Relaxed structures from a DFT study of the reaction O-H* + Cu(dmap)2 → O-Cu(dmap)* + Hdmap (first ligand exchange; dmap = 1-dimethylamino-2-propoxo) on α-cristobalite SiO2(101) with 4.9 single silanols per nm²

They can include metastable forms and reference structures, such as a clean host or a free molecule. Learned potentials proposed many of the starting structures, and made any amorphous part.

A molecule (C10CuH24N2O2, net moment 1 μB), relaxed in r2SCAN+rVV10:
39
C10CuH24N2O2
Cu 0.002 -0.002 0.001
O 1.547 0.997 0.312
C 1.63 1.496 1.607
C 2.489 2.751 1.65
C 0.22 1.799 2.117
N -0.665 0.653 1.82
C -0.465 -0.456 2.761
C -2.08 1.033 1.798
H 2.092 0.754 2.29
H 2.057 3.517 1.002
H 2.573 3.15 2.665
H 3.49 2.523 1.285
H -0.165 2.655 1.556
H 0.193 2.04 3.19
H -0.762 -0.16 3.776
H 0.584 -0.748 2.77
H -1.068 -1.3 2.431
H -2.223 1.844 1.085
H -2.664 0.175 1.473
H -2.41 1.366 2.791
O -1.5 -1.077 -0.267
C -1.394 -1.909 -1.375
C -2.769 -2.258 -1.925
C -0.556 -1.21 -2.447
N 0.659 -0.643 -1.827
C 1.241 0.437 -2.627
C 1.676 -1.669 -1.567
H -0.891 -2.862 -1.111
H -3.356 -2.757 -1.153
H -2.704 -2.92 -2.793
H -3.295 -1.344 -2.213
H -0.289 -1.872 -3.285
H -1.138 -0.37 -2.836
H 2.064 0.878 -2.069
H 1.596 0.058 -3.595
H 0.486 1.204 -2.8
H 2.5 -1.208 -1.024
H 1.25 -2.466 -0.959
H 2.044 -2.097 -2.509

A slab (C10CuH40N2O66Si32, net moment 1 μB), relaxed in r2SCAN+rVV10 with the first 40 atoms held:
151
Lattice="12.8567 0 0 -2.0524 12.6918 0 0 0 25" pbc="T T F"
H 7.08 2.814 6
H 3.353 5.987 6
H -0.375 9.16 6
H 8.755 12.333 6
H 1.73 0.184 6.474
H 10.859 3.357 6.474
H 7.132 6.53 6.474
H 3.405 9.703 6.474
O 5.86 1.102 7.332
O 2.133 4.275 7.332
O 11.262 7.448 7.332
O 7.535 10.621 7.332
Si 6.589 2.542 7.355
Si 2.862 5.715 7.355
Si -0.866 8.888 7.355
Si 8.264 12.061 7.355
Si 2.254 0.295 7.843
O 9.267 0.518 7.774
Si 11.383 3.467 7.843
O 5.539 3.691 7.774
Si 7.656 6.64 7.843
O 1.812 6.864 7.774
Si 3.929 9.813 7.843
O 10.941 10.037 7.774
O 0 2.816 7.898
O 9.129 5.989 7.898
O 5.402 9.162 7.898
O 1.675 12.335 7.898
Si 5.232 0.017 8.345
O 2.383 1.84 8.29
Si 1.505 3.19 8.345
O 11.512 5.013 8.29
Si 10.634 6.363 8.345
O 7.785 8.186 8.29
Si 6.907 9.536 8.345
O 4.058 11.358 8.29
O 7.806 2.577 8.414
O 4.078 5.75 8.414
O 0.351 8.923 8.414
O 9.481 12.096 8.414
Si 9.109 1.719 8.849
Si 10.777 11.238 8.848
O 10.406 2.68 8.864
Si 5.377 4.895 8.856
O 6.682 5.845 8.864
Si 1.648 8.065 8.852
O 2.953 9.018 8.864
O -0.773 12.19 8.864
O 1.533 3.851 9.81
O 10.627 6.989 9.835
O 6.981 10.165 9.818
O 5.239 0.622 9.851
O 8.95 1.13 10.345
O 1.433 7.493 10.347
O 10.548 10.669 10.338
O 5.184 4.351 10.367
O 0.113 2.151 11.21
Si 0.869 3.584 11.247
O 5.479 8.53 11.238
Si 6.291 9.931 11.246
Si 4.63 0.397 11.332
O 9.196 5.364 11.327
Si 9.99 6.778 11.302
O 1.769 11.689 11.359
O 5.272 11.159 11.491
O -0.174 4.767 11.59
O 3.647 1.621 11.709
O 8.992 7.994 11.657
Si 9.435 1.347 11.873
Si 5.656 4.562 11.903
Si 1.936 7.676 11.875
Si 11.085 10.86 11.852
O 3.416 7.059 12.048
O -0.319 10.182 11.997
O 10.913 0.761 12.149
O 7.115 3.91 12.139
O -1.611 12.425 12.234
O 9.5 2.912 12.252
O 5.789 6.12 12.315
O 2.051 9.23 12.299
O 5.81 0.366 12.449
Si 12.472 1.114 12.359
O 2.032 3.616 12.359
Si 8.66 4.284 12.41
O 11.179 6.778 12.4
Si 4.939 7.492 12.366
O 7.429 9.956 12.39
Si 1.189 10.597 12.41
Si -0.374 5.889 12.745
Si 5.102 12.187 12.728
O 8.396 0.541 12.82
Si 3.342 2.779 12.808
O 0.913 6.865 12.834
Si 8.771 9.137 12.793
O 10.039 10.136 12.846
O 4.604 3.798 12.865
O -0.129 1.802 13.819
O 5.157 8.153 13.839
O 8.808 4.856 13.924
H 5.035 9.111 13.93
O 1.216 11.121 13.929
H 0.801 1.829 14.099
O 4.98 11.288 14.06
O 2.928 2.18 14.244
H -0.411 4.238 14.246
H 9.69 5.132 14.202
O -0.696 5.155 14.164
H 6.261 2.308 14.251
O 8.601 8.509 14.275
H 1.63 11.912 14.328
H 7.759 8.076 14.448
H 3.442 1.511 14.793
H 8.278 1.476 14.917
H 5.386 11.551 14.963
H 7.814 12.333 15.033
C 6.168 2.745 15.244
H 6.722 3.69 15.265
H 3.092 9.709 15.44
H 5.117 2.931 15.453
H -0.549 12.308 15.484
O 4.064 0.393 15.716
C 8.149 1.567 15.995
H 1.142 10.577 16.134
C 7.885 12.51 16.109
N 6.706 1.805 16.238
Cu 3.793 12.646 16.232
H 10.706 0.576 16.279
H 1.516 1.182 16.319
H 8.735 2.432 16.335
C 1.748 0.122 16.421
O 5.557 11.97 16.416
C 3.406 9.721 16.482
H 4.492 9.672 16.536
H 8.197 11.582 16.588
C 8.589 0.264 16.654
C 1.163 12.619 16.757
H 2.972 8.857 17
C 1.486 11.147 16.996
N 2.955 10.976 17.106
H -0.937 12.401 17.21
C 6.472 2.326 17.592
H 8.683 0.418 17.743
H 3.439 0.494 17.68
H 6.95 3.307 17.713
H 5.399 2.433 17.755
H 0.99 10.76 17.894
H 6.884 1.64 18.332
C 3.399 11.032 18.505
H 4.488 11.023 18.529
H 3.035 11.95 18.97
H 3.008 10.174 19.068

A slab (C10CuH40N2O66Si32, net moment 1 μB), relaxed in r2SCAN+rVV10 with the first 40 atoms held:
151
Lattice="12.8567 0 0 -2.0524 12.6918 0 0 0 25" pbc="T T F"
H 7.08 2.814 6
H 3.353 5.987 6
H -0.375 9.16 6
H 8.755 12.333 6
H 1.73 0.184 6.474
H 10.859 3.357 6.474
H 7.132 6.53 6.474
H 3.405 9.703 6.474
O 5.86 1.102 7.332
O 2.133 4.275 7.332
O 11.262 7.448 7.332
O 7.535 10.621 7.332
Si 6.589 2.542 7.355
Si 2.862 5.715 7.355
Si -0.866 8.888 7.355
Si 8.264 12.061 7.355
Si 2.254 0.295 7.843
O 9.267 0.518 7.774
Si 11.383 3.467 7.843
O 5.539 3.691 7.774
Si 7.656 6.64 7.843
O 1.812 6.864 7.774
Si 3.929 9.813 7.843
O 10.941 10.037 7.774
O 0 2.816 7.898
O 9.129 5.989 7.898
O 5.402 9.162 7.898
O 1.675 12.335 7.898
Si 5.232 0.017 8.345
O 2.383 1.84 8.29
Si 1.505 3.19 8.345
O 11.512 5.013 8.29
Si 10.634 6.363 8.345
O 7.785 8.186 8.29
Si 6.907 9.536 8.345
O 4.058 11.358 8.29
O 7.806 2.577 8.414
O 4.078 5.75 8.414
O 0.351 8.923 8.414
O 9.481 12.096 8.414
Si 9.11 1.722 8.847
Si 10.776 11.238 8.85
O 10.407 2.682 8.863
Si 5.378 4.892 8.851
O 6.68 5.848 8.863
Si 1.649 8.064 8.855
O 2.953 9.019 8.864
O -0.774 12.189 8.865
O 5.23 0.638 9.84
O 1.534 3.848 9.812
O 10.657 7.01 9.822
O 6.931 10.153 9.832
O 8.96 1.147 10.349
O 5.202 4.299 10.344
O 10.537 10.67 10.341
O 1.449 7.493 10.353
O 0.121 2.157 11.229
O 9.162 5.384 11.236
Si 4.61 0.427 11.317
Si 0.872 3.592 11.253
Si 9.978 6.784 11.261
O 5.448 8.577 11.336
Si 6.264 9.972 11.287
O 1.774 11.705 11.358
O -0.177 4.778 11.581
O 8.979 8.003 11.601
O 5.289 11.227 11.559
O 3.607 1.643 11.675
Si 9.447 1.395 11.871
Si 5.665 4.55 11.875
Si 1.923 7.692 11.892
Si 11.073 10.856 11.857
O -0.326 10.194 11.994
O 3.391 7.062 12.115
O 10.911 0.789 12.168
O 9.544 2.968 12.223
O 7.133 3.928 12.161
O 5.794 6.121 12.201
O -1.634 12.419 12.246
O 2.034 9.247 12.297
O 5.795 0.452 12.421
Si 12.475 1.121 12.376
O 2.028 3.639 12.375
Si 8.68 4.324 12.365
O 11.132 6.764 12.396
Si 4.923 7.471 12.403
O 7.438 9.992 12.403
Si 1.182 10.619 12.409
Si -0.4 5.897 12.731
O 8.387 0.647 12.832
Si 3.342 2.788 12.799
O 4.613 3.799 12.846
O 0.87 6.89 12.832
Si 8.753 9.12 12.756
O 10.031 10.107 12.847
Si 5.088 12.298 12.759
O -0.114 1.8 13.838
O 8.921 4.975 13.847
O 5.062 8.017 13.923
O 1.178 11.167 13.917
H 0.817 1.813 14.118
H 9.848 4.989 14.129
O -0.752 5.155 14.144
O 2.955 2.174 14.235
H 5.923 8.357 14.192
O 8.434 8.393 14.178
O 4.909 11.536 14.155
H 6.315 2.364 14.25
H -0.379 4.275 14.27
H 8.706 7.474 14.27
H 1.671 11.907 14.33
H 3.485 1.504 14.773
H 8.34 1.576 14.961
H 5.466 11.696 14.987
H 7.941 12.509 15.14
C 6.19 2.798 15.24
H 6.714 3.762 15.271
H 5.13 2.955 15.428
H 3.302 9.765 15.411
H -0.476 12.28 15.508
O 4.139 0.392 15.685
C 8.189 1.686 16.036
H 1.283 10.569 16.115
C 10.036 0.009 16.216
N 6.735 1.879 16.248
Cu 3.885 12.69 16.223
H 1.594 1.157 16.338
C 1.837 0.099 16.437
H 10.776 0.794 16.392
H 8.739 2.576 16.371
H 4.657 9.739 16.548
C 3.572 9.769 16.465
O 5.675 12.079 16.489
C 8.661 0.41 16.728
H 8.317 11.789 16.712
C 1.262 12.611 16.742
H 3.14 8.89 16.959
C 1.612 11.145 16.979
N 3.084 11.006 17.097
H -0.825 12.377 17.244
C 6.459 2.399 17.595
H 3.549 0.49 17.661
H 5.38 2.478 17.732
H 6.908 3.392 17.722
H 8.733 0.591 17.816
H 1.119 10.745 17.874
H 6.87 1.725 18.346
C 3.514 11.058 18.501
H 4.602 11.08 18.534
H 3.121 11.96 18.973
H 3.142 10.184 19.05

A slab (C10CuH40N2O66Si32, net moment 1 μB), relaxed in r2SCAN+rVV10 with the first 40 atoms held:
151
Lattice="12.8567 0 0 -2.0524 12.6918 0 0 0 25" pbc="T T F"
H 7.08 2.814 6
H 3.353 5.987 6
H -0.375 9.16 6
H 8.755 12.333 6
H 1.73 0.184 6.474
H 10.859 3.357 6.474
H 7.132 6.53 6.474
H 3.405 9.703 6.474
O 5.86 1.102 7.332
O 2.133 4.275 7.332
O 11.262 7.448 7.332
O 7.535 10.621 7.332
Si 6.589 2.542 7.355
Si 2.862 5.715 7.355
Si -0.866 8.888 7.355
Si 8.264 12.061 7.355
Si 2.254 0.295 7.843
O 9.267 0.518 7.774
Si 11.383 3.467 7.843
O 5.539 3.691 7.774
Si 7.656 6.64 7.843
O 1.812 6.864 7.774
Si 3.929 9.813 7.843
O 10.941 10.037 7.774
O 0 2.816 7.898
O 9.129 5.989 7.898
O 5.402 9.162 7.898
O 1.675 12.335 7.898
Si 5.232 0.017 8.345
O 2.383 1.84 8.29
Si 1.505 3.19 8.345
O 11.512 5.013 8.29
Si 10.634 6.363 8.345
O 7.785 8.186 8.29
Si 6.907 9.536 8.345
O 4.058 11.358 8.29
O 7.806 2.577 8.414
O 4.078 5.75 8.414
O 0.351 8.923 8.414
O 9.481 12.096 8.414
Si 9.11 1.72 8.848
Si 5.377 4.891 8.848
Si 10.778 11.239 8.848
O 10.406 2.681 8.863
O 6.678 5.848 8.865
Si 1.649 8.065 8.852
O 2.954 9.018 8.865
O -0.773 12.19 8.864
O 5.24 0.65 9.833
O 1.549 3.859 9.807
O 10.638 6.999 9.831
O 6.929 10.148 9.834
O 8.963 1.132 10.346
O 5.184 4.288 10.335
O 1.444 7.491 10.348
O 10.558 10.674 10.343
O 0.151 2.155 11.206
Si 0.897 3.591 11.249
Si 4.651 0.424 11.317
O 9.182 5.399 11.312
Si 10.003 6.796 11.299
Si 6.313 9.973 11.311
O 5.509 8.569 11.389
O 1.86 11.68 11.365
O -0.153 4.768 11.591
O 5.317 11.209 11.595
O 3.618 1.609 11.691
O 9.024 8.025 11.66
Si -1.722 10.868 11.843
Si 9.482 1.381 11.859
Si 5.685 4.503 11.856
Si 1.951 7.669 11.875
O -0.262 10.201 11.951
O 10.95 0.769 12.127
O 7.149 3.862 12.09
O 3.426 7.026 12.051
O 9.579 2.955 12.197
O 5.82 6.073 12.208
O -1.57 12.432 12.227
O 2.084 9.218 12.303
O 5.852 0.485 12.4
Si 12.508 1.117 12.352
O 2.058 3.628 12.367
Si 8.681 4.287 12.376
O 11.191 6.77 12.397
Si 4.955 7.426 12.378
O 7.507 10.019 12.396
Si 1.241 10.599 12.403
Si -0.36 5.886 12.746
O 8.443 0.629 12.843
Si 3.359 2.766 12.803
O 4.64 3.766 12.847
O 0.926 6.866 12.839
Si 8.826 9.169 12.8
Si 5.122 12.309 12.769
O 10.119 10.133 12.86
O -0.104 1.804 13.815
O 8.794 4.844 13.899
O 5.159 7.996 13.896
O 1.23 11.132 13.916
H 0.822 1.818 14.109
O 2.968 2.17 14.245
H -0.416 4.224 14.231
H 9.665 5.139 14.19
O -0.673 5.151 14.166
O 4.884 11.591 14.182
H 6.369 2.322 14.255
O 8.638 8.535 14.279
H 1.689 11.892 14.335
H 7.758 8.198 14.469
H 4.763 7.478 14.6
H 3.491 1.49 14.778
H 8.377 1.526 15.014
H 5.475 11.685 14.996
C 6.224 2.761 15.241
H 6.752 3.722 15.277
H 7.974 12.451 15.25
H 5.161 2.917 15.405
H 3.266 9.777 15.381
H -0.477 12.269 15.488
O 4.14 0.369 15.679
C 8.202 1.641 16.085
H 1.257 10.55 16.114
Cu 3.886 12.661 16.228
H 1.592 1.145 16.319
N 6.744 1.844 16.264
C 7.985 12.65 16.325
C 1.832 0.087 16.419
H 8.75 2.531 16.425
C 3.549 9.754 16.432
H 10.774 0.743 16.518
H 4.636 9.728 16.502
O 5.668 12.038 16.533
C 1.254 12.595 16.733
C 8.65 0.367 16.795
H 8.302 11.74 16.837
H 3.12 8.865 16.914
C 1.593 11.126 16.975
N 3.065 10.977 17.091
H -0.837 12.365 17.22
C 6.44 2.37 17.602
H 3.54 0.472 17.652
H 5.358 2.453 17.714
H 6.89 3.362 17.737
H 8.692 0.553 17.884
H 1.1 10.735 17.872
H 6.831 1.698 18.365
C 3.498 11.001 18.495
H 4.586 11.019 18.525
H 3.122 10.119 19.029
H 3.108 11.896 18.982

A slab (C10CuH40N2O66Si32, net moment 1 μB), relaxed in r2SCAN+rVV10 with the first 40 atoms held:
151
Lattice="12.8567 0 0 -2.0524 12.6918 0 0 0 25" pbc="T T F"
H 7.08 2.814 6
H 3.353 5.987 6
H -0.375 9.16 6
H 8.755 12.333 6
H 1.73 0.184 6.474
H 10.859 3.357 6.474
H 7.132 6.53 6.474
H 3.405 9.703 6.474
O 5.86 1.102 7.332
O 2.133 4.275 7.332
O 11.262 7.448 7.332
O 7.535 10.621 7.332
Si 6.589 2.542 7.355
Si 2.862 5.715 7.355
Si -0.866 8.888 7.355
Si 8.264 12.061 7.355
Si 2.254 0.294 7.843
O 9.266 0.518 7.774
Si 11.383 3.467 7.843
O 5.539 3.691 7.774
Si 7.656 6.64 7.843
O 1.812 6.864 7.774
Si 3.929 9.813 7.843
O 10.942 10.037 7.774
O 0 2.816 7.898
O 9.129 5.989 7.898
O 5.402 9.162 7.898
O 1.675 12.335 7.898
Si 5.232 0.017 8.345
O 2.383 1.84 8.29
Si 1.505 3.19 8.345
O 11.512 5.013 8.29
Si 10.634 6.363 8.345
O 7.785 8.186 8.29
Si 6.907 9.536 8.345
O 4.058 11.358 8.29
O 7.806 2.577 8.414
O 4.078 5.75 8.414
O 0.351 8.923 8.414
O 9.48 12.096 8.414
Si 9.11 1.721 8.847
Si 10.776 11.238 8.85
O 10.407 2.681 8.863
Si 5.378 4.892 8.851
O 6.679 5.848 8.863
Si 1.649 8.065 8.856
O 2.953 9.019 8.864
O -0.774 12.189 8.866
O 5.23 0.639 9.839
O 1.534 3.849 9.813
O 10.656 7.011 9.822
O 6.929 10.155 9.832
O 8.96 1.145 10.349
O 5.202 4.299 10.344
O 10.537 10.67 10.341
O 1.45 7.494 10.354
O 0.12 2.159 11.23
O 9.161 5.387 11.238
Si 4.611 0.429 11.316
Si 0.872 3.594 11.254
Si 9.978 6.786 11.261
O 5.45 8.578 11.337
Si 6.264 9.974 11.287
O 1.775 11.707 11.357
O -0.176 4.78 11.582
O 8.979 8.005 11.602
O 5.289 11.227 11.562
O 3.607 1.644 11.674
Si 9.449 1.395 11.87
Si 5.666 4.55 11.874
Si 1.925 7.693 11.892
Si 11.074 10.857 11.856
O -0.324 10.194 11.992
O 3.393 7.064 12.116
O 10.912 0.788 12.168
O 9.546 2.969 12.218
O 7.134 3.928 12.16
O 5.795 6.122 12.2
O -1.633 12.419 12.244
O 2.036 9.249 12.296
O 5.795 0.455 12.421
Si 12.476 1.121 12.376
O 2.028 3.64 12.375
Si 8.681 4.323 12.365
O 11.133 6.767 12.395
Si 4.926 7.471 12.404
O 7.44 9.997 12.401
Si 1.183 10.62 12.408
Si -0.399 5.901 12.731
O 8.388 0.649 12.833
Si 3.342 2.789 12.798
O 4.613 3.8 12.844
O 0.871 6.892 12.833
Si 8.753 9.124 12.755
O 10.033 10.108 12.847
Si 5.088 12.301 12.76
O -0.112 1.796 13.839
O 8.924 4.969 13.848
O 5.068 8.017 13.924
O 1.179 11.169 13.916
H 0.819 1.811 14.116
H 9.851 4.982 14.129
O -0.753 5.16 14.145
O 2.956 2.174 14.234
H 6.315 2.364 14.245
H 5.933 8.345 14.194
O 8.427 8.4 14.178
O 4.907 11.545 14.16
H -0.371 4.284 14.277
H 8.721 7.49 14.283
H 1.672 11.909 14.33
H 3.486 1.503 14.77
H 8.342 1.588 14.968
H 5.471 11.703 14.985
C 6.185 2.802 15.233
H 7.952 12.53 15.163
H 6.706 3.766 15.262
H 5.124 2.957 15.416
H 3.323 9.758 15.427
H -0.475 12.266 15.507
O 4.142 0.389 15.68
C 8.185 1.7 16.042
H 1.298 10.566 16.112
Cu 5.941 0.003 16.22
C 10.038 0.031 16.238
N 6.729 1.887 16.245
H 1.595 1.148 16.327
C 1.839 0.091 16.433
H 10.773 0.82 16.419
H 8.729 2.593 16.377
C 3.589 9.773 16.481
O 5.678 12.092 16.495
H 4.674 9.749 16.569
C 8.658 0.428 16.739
H 8.319 11.813 16.739
C 1.264 12.608 16.738
H 3.159 8.896 16.982
C 1.62 11.143 16.977
N 3.092 11.012 17.101
H -0.821 12.373 17.242
C 6.443 2.409 17.589
H 3.55 0.488 17.655
H 5.363 2.482 17.722
H 6.884 3.406 17.715
H 8.72 0.611 17.827
H 1.126 10.743 17.871
H 6.855 1.742 18.345
C 3.516 11.079 18.507
H 4.604 11.109 18.544
H 3.114 11.982 18.969
H 3.147 10.207 19.061

A slab (H16O64Si32), relaxed in r2SCAN+rVV10 with the first 40 atoms held:
112
Lattice="12.8567 0 0 -2.0524 12.6918 0 0 0 25" pbc="T T F"
H 7.08 2.814 6
H 3.353 5.987 6
H -0.375 9.16 6
H 8.755 12.333 6
H 1.73 0.184 6.474
H 10.859 3.357 6.474
H 7.132 6.53 6.474
H 3.405 9.703 6.474
O 5.86 1.102 7.332
O 2.133 4.275 7.332
O 11.262 7.448 7.332
O 7.535 10.621 7.332
Si 6.589 2.542 7.355
Si 2.862 5.715 7.355
Si -0.866 8.888 7.355
Si 8.264 12.061 7.355
Si 2.254 0.294 7.843
O 9.266 0.518 7.774
Si 11.383 3.467 7.843
O 5.539 3.691 7.774
Si 7.656 6.64 7.843
O 1.812 6.864 7.774
Si 3.929 9.813 7.843
O 10.942 10.037 7.774
O 0 2.816 7.898
O 9.129 5.989 7.898
O 5.402 9.162 7.898
O 1.675 12.335 7.898
Si 5.232 0.017 8.345
O 2.383 1.84 8.29
Si 1.505 3.19 8.345
O 11.512 5.013 8.29
Si 10.634 6.363 8.345
O 7.785 8.186 8.29
Si 6.907 9.536 8.345
O 4.058 11.358 8.29
O 7.806 2.577 8.414
O 4.078 5.75 8.414
O 0.351 8.923 8.414
O 9.48 12.096 8.414
Si 10.78 11.239 8.849
Si 9.107 1.72 8.851
O 10.408 2.675 8.864
Si 5.376 4.892 8.856
O 6.679 5.847 8.864
Si 1.647 8.065 8.851
O 2.954 9.016 8.865
O -0.773 12.193 8.863
O 5.269 0.638 9.835
O 1.541 3.84 9.818
O 10.638 7.004 9.826
O 6.935 10.154 9.835
O 8.93 1.138 10.349
O 1.413 7.506 10.348
O 10.585 10.668 10.345
O 5.177 4.326 10.357
O 0.1 2.155 11.211
O 1.788 11.629 11.236
Si 4.611 0.361 11.277
Si 0.877 3.575 11.258
O 9.205 5.354 11.275
Si 9.995 6.769 11.286
O 5.482 8.5 11.282
Si 6.29 9.903 11.288
O 3.586 1.557 11.627
O -0.147 4.769 11.607
O 8.989 7.979 11.646
O 5.271 11.119 11.615
Si 9.43 1.364 11.872
Si 5.665 4.502 11.894
Si 1.933 7.659 11.872
Si 11.09 10.876 11.869
O 3.404 7.02 12.01
O 10.898 0.745 12.119
O 7.14 3.886 12.094
O -0.302 10.23 12.075
O 9.535 2.927 12.242
O -1.618 12.441 12.242
O 5.768 6.058 12.316
O 2.076 9.216 12.307
O 5.764 0.355 12.417
Si 12.447 1.121 12.356
O 2.044 3.576 12.378
Si 8.675 4.29 12.383
O 11.181 6.773 12.383
Si 4.924 7.429 12.372
O 7.441 9.923 12.419
Si 1.236 10.596 12.364
Si 5.08 12.254 12.75
O 8.383 0.578 12.832
Si 3.352 2.702 12.751
O 4.631 3.685 12.836
Si -0.377 5.891 12.756
O 0.908 6.873 12.842
Si 8.795 9.108 12.8
O 10.04 10.134 12.838
O -0.19 1.813 13.816
O 1.403 11.303 13.827
O 8.81 4.918 13.87
O 5.107 8.031 13.87
H 4.888 8.955 14.024
H 0.715 1.782 14.159
O 2.982 1.995 14.173
H 9.7 5.085 14.205
O -0.722 5.17 14.171
O 4.861 11.51 14.192
H 3.333 1.111 14.326
H -0.419 4.264 14.296
O 8.686 8.471 14.279
H 2.236 11.152 14.283
H 8.022 7.792 14.429
H 5.544 11.635 14.855

A slab (C5CuH27NO65Si32, net moment 1 μB), relaxed in r2SCAN+rVV10 with the first 40 atoms held:
131
Lattice="12.8567 0 0 -2.0524 12.6918 0 0 0 25" pbc="T T F"
H 7.08 2.814 6
H 3.353 5.987 6
H -0.375 9.16 6
H 8.755 12.333 6
H 1.73 0.184 6.474
H 10.859 3.357 6.474
H 7.132 6.53 6.474
H 3.405 9.703 6.474
O 5.86 1.102 7.332
O 2.133 4.275 7.332
O 11.262 7.448 7.332
O 7.535 10.621 7.332
Si 6.589 2.542 7.355
Si 2.862 5.715 7.355
Si -0.866 8.888 7.355
Si 8.264 12.061 7.355
Si 2.254 0.295 7.843
O 9.267 0.518 7.774
Si 11.383 3.467 7.843
O 5.539 3.691 7.774
Si 7.656 6.64 7.843
O 1.812 6.864 7.774
Si 3.929 9.813 7.843
O 10.941 10.037 7.774
O 0 2.816 7.898
O 9.129 5.989 7.898
O 5.402 9.162 7.898
O 1.675 12.335 7.898
Si 5.232 0.017 8.345
O 2.383 1.84 8.29
Si 1.505 3.19 8.345
O 11.512 5.013 8.29
Si 10.634 6.363 8.345
O 7.785 8.186 8.29
Si 6.907 9.536 8.345
O 4.058 11.358 8.29
O 7.806 2.577 8.414
O 4.078 5.75 8.414
O 0.351 8.923 8.414
O 9.481 12.096 8.414
Si 9.102 1.719 8.847
Si 5.38 4.894 8.848
O 10.409 2.67 8.866
O 6.681 5.85 8.863
Si 1.648 8.063 8.856
O 2.954 9.015 8.865
Si 10.776 11.243 8.855
O -0.77 12.187 8.865
O 5.245 0.638 9.838
O 1.56 3.801 9.834
O 10.686 7.003 9.823
O 6.938 10.166 9.829
O 8.867 1.145 10.336
O 5.209 4.319 10.347
O 1.446 7.47 10.347
O 10.527 10.74 10.372
O 0.173 2.051 11.227
O 9.286 5.268 11.2
O 5.515 8.468 11.236
Si 4.64 0.343 11.307
Si 0.917 3.491 11.275
Si 10.044 6.698 11.264
Si 6.297 9.887 11.279
O 1.825 11.609 11.264
O -0.14 4.666 11.61
O 9.008 7.877 11.631
O 3.616 1.535 11.705
O 5.278 11.077 11.655
Si 9.423 1.305 11.845
O 10.894 0.651 11.944
Si 5.722 4.513 11.87
Si 1.94 7.639 11.881
Si 11.07 10.841 11.892
O -0.317 10.203 11.966
O 7.198 3.899 12.09
O 3.426 7.033 12.073
O 9.574 2.862 12.263
Si 8.747 4.246 12.343
O 5.825 6.072 12.279
O 2.031 9.186 12.307
O 5.83 0.377 12.401
Si 12.392 1.078 12.363
O 2.071 3.524 12.409
O 11.207 6.691 12.39
Si 4.958 7.433 12.356
O 7.472 9.876 12.391
Si 1.211 10.585 12.381
O -1.666 12.377 12.45
Si -0.345 5.801 12.746
O 8.417 0.532 12.841
Si 3.426 2.719 12.793
O 4.692 3.717 12.821
O 0.929 6.793 12.831
Si 8.785 9.013 12.763
O 10.059 10.009 12.849
Si 5.097 12.221 12.792
O 12.43 1.897 13.761
O 8.961 4.954 13.802
O 5.093 8.124 13.829
O 1.341 11.211 13.833
H -0.503 4.093 14.149
H 9.869 4.928 14.135
O -0.673 5.047 14.158
H 8.695 7.355 14.249
H 5.993 8.222 14.166
O 8.475 8.292 14.192
O 3.271 2.103 14.29
H 4.564 10.662 14.263
O 4.953 11.543 14.261
H 0.08 1.508 14.522
H 2.375 2.036 14.674
Cu 0.295 12.359 14.734
O 1.215 0.911 15.493
H 1.782 10.059 16.043
H 2.908 12.143 16.012
H 4.158 0.927 16.556
H 0.094 9.944 16.562
N 0.906 11.879 16.582
C 2.209 12.552 16.741
C 1.05 10.428 16.758
C 1.427 1.084 16.883
H 2.214 1.839 17.039
H -0.162 2.51 17.118
H 12.21 0.832 17.399
H -0.988 11.741 17.434
C -0.152 12.444 17.451
C 0.152 1.56 17.551
H 1.372 10.202 17.781
H 2.591 12.388 17.756
H 0.212 12.535 18.482
H 0.3 1.708 18.623
